Relaxed crystal structures

CsHoCdTe3 (Cmcm), relaxed in r2SCAN:
{"group": "Cmcm", "cell": {"a": 4.512, "b": 17.117, "c": 11.829}, "sites": [["Cs", "4c", 0, 0.251, 0.25], ["Ho", "4a", 0, 0, 0], ["Cd", "4c", 0, 0.5395, 0.25], ["Te", "4c", 0, 0.9367, 0.25], ["Te", "8f", 0, 0.3791, 0.5457]]}

CsLaCd3Te5 (R3m), relaxed in r2SCAN:
{"group": "R3m", "cell": {"a": 4.679, "c": 61.1}, "sites": [["Cs", "3a", 0, 0, 0.5917], ["La", "3a", 0, 0, -0.0009], ["Cd", "3a", 0, 0, 0.741], ["Cd", "3a", 0, 0, 0.4689], ["Cd", "3a", 0, 0, 0.1967], ["Te", "3a", 0, 0, 0.3028], ["Te", "3a", 0, 0, 0.6944], ["Te", "3a", 0, 0, 0.4223], ["Te", "3a", 0, 0, 0.1504], ["Te", "3a", 0, 0, 0.8799]]}

CsYCd3Te5 (R3m), relaxed in r2SCAN:
{"group": "R3m", "cell": {"a": 4.599, "c": 60.907}, "sites": [["Cs", "3a", 0, 0, 0.5939], ["Y", "3a", 0, 0, -0.0002], ["Cd", "3a", 0, 0, 0.7396], ["Cd", "3a", 0, 0, 0.4687], ["Cd", "3a", 0, 0, 0.1976], ["Te", "3a", 0, 0, 0.3056], ["Te", "3a", 0, 0, 0.6931], ["Te", "3a", 0, 0, 0.4221], ["Te", "3a", 0, 0, 0.1512], ["Te", "3a", 0, 0, 0.8817]]}

CsCd3ScTe5 (R3m), relaxed in r2SCAN:
{"group": "R3m", "cell": {"a": 4.53, "c": 60.654}, "sites": [["Cs", "3a", 0, 0, 0.5963], ["Sc", "3a", 0, 0, 0.0009], ["Cd", "3a", 0, 0, 0.7385], ["Cd", "3a", 0, 0, 0.4687], ["Cd", "3a", 0, 0, 0.1987], ["Te", "3a", 0, 0, 0.3088], ["Te", "3a", 0, 0, 0.6919], ["Te", "3a", 0, 0, 0.4221], ["Te", "3a", 0, 0, 0.1522], ["Te", "3a", 0, 0, 0.8837]]}

CsCd3AlTe5 (Cm), relaxed in r2SCAN:
{"group": "Cm", "cell": {"a": 15.629, "b": 4.521, "c": 10.975, "beta": 110.87}, "sites": [["Cs", "2a", 0.6318, 0, 0.8897], ["Al", "2a", 0.3985, 0, 0.0269], ["Cd", "2a", 0.1602, 0, 0.2739], ["Cd", "2a", 0.4732, 0, 0.4411], ["Cd", "2a", 0.8213, 0, 0.6475], ["Te", "2a", 1.0001, 0, 0.0445], ["Te", "2a", 0.3232, 0, 0.2008], ["Te", "2a", 0.6557, 0, 0.4206], ["Te", "2a", 0.9835, 0, 0.6009], ["Te", "2a", 0.2873, 0, 0.7851]]}

CsLuCd2Te4 (P3m1), relaxed in r2SCAN:
{"group": "P3m1", "cell": {"a": 4.556, "c": 16.5}, "sites": [["Cs", "1c", "2/3", "1/3", 0.7336], ["Lu", "1a", 0, 0, 0.0003], ["Cd", "1c", "2/3", "1/3", 0.2675], ["Cd", "1b", "1/3", "2/3", 0.4987], ["Te", "1b", "1/3", "2/3", 0.9013], ["Te", "1c", "2/3", "1/3", 0.0958], ["Te", "1b", "1/3", "2/3", 0.3277], ["Te", "1a", 0, 0, 0.5649]]}

CsLuCd3Te5 (R3m), relaxed in r2SCAN:
{"group": "R3m", "cell": {"a": 4.572, "c": 60.858}, "sites": [["Cs", "3a", 0, 0, 0.5946], ["Lu", "3a", 0, 0, 0.0001], ["Cd", "3a", 0, 0, 0.7391], ["Cd", "3a", 0, 0, 0.4685], ["Cd", "3a", 0, 0, 0.1978], ["Te", "3a", 0, 0, 0.3067], ["Te", "3a", 0, 0, 0.6925], ["Te", "3a", 0, 0, 0.422], ["Te", "3a", 0, 0, 0.1514], ["Te", "3a", 0, 0, 0.8823]]}
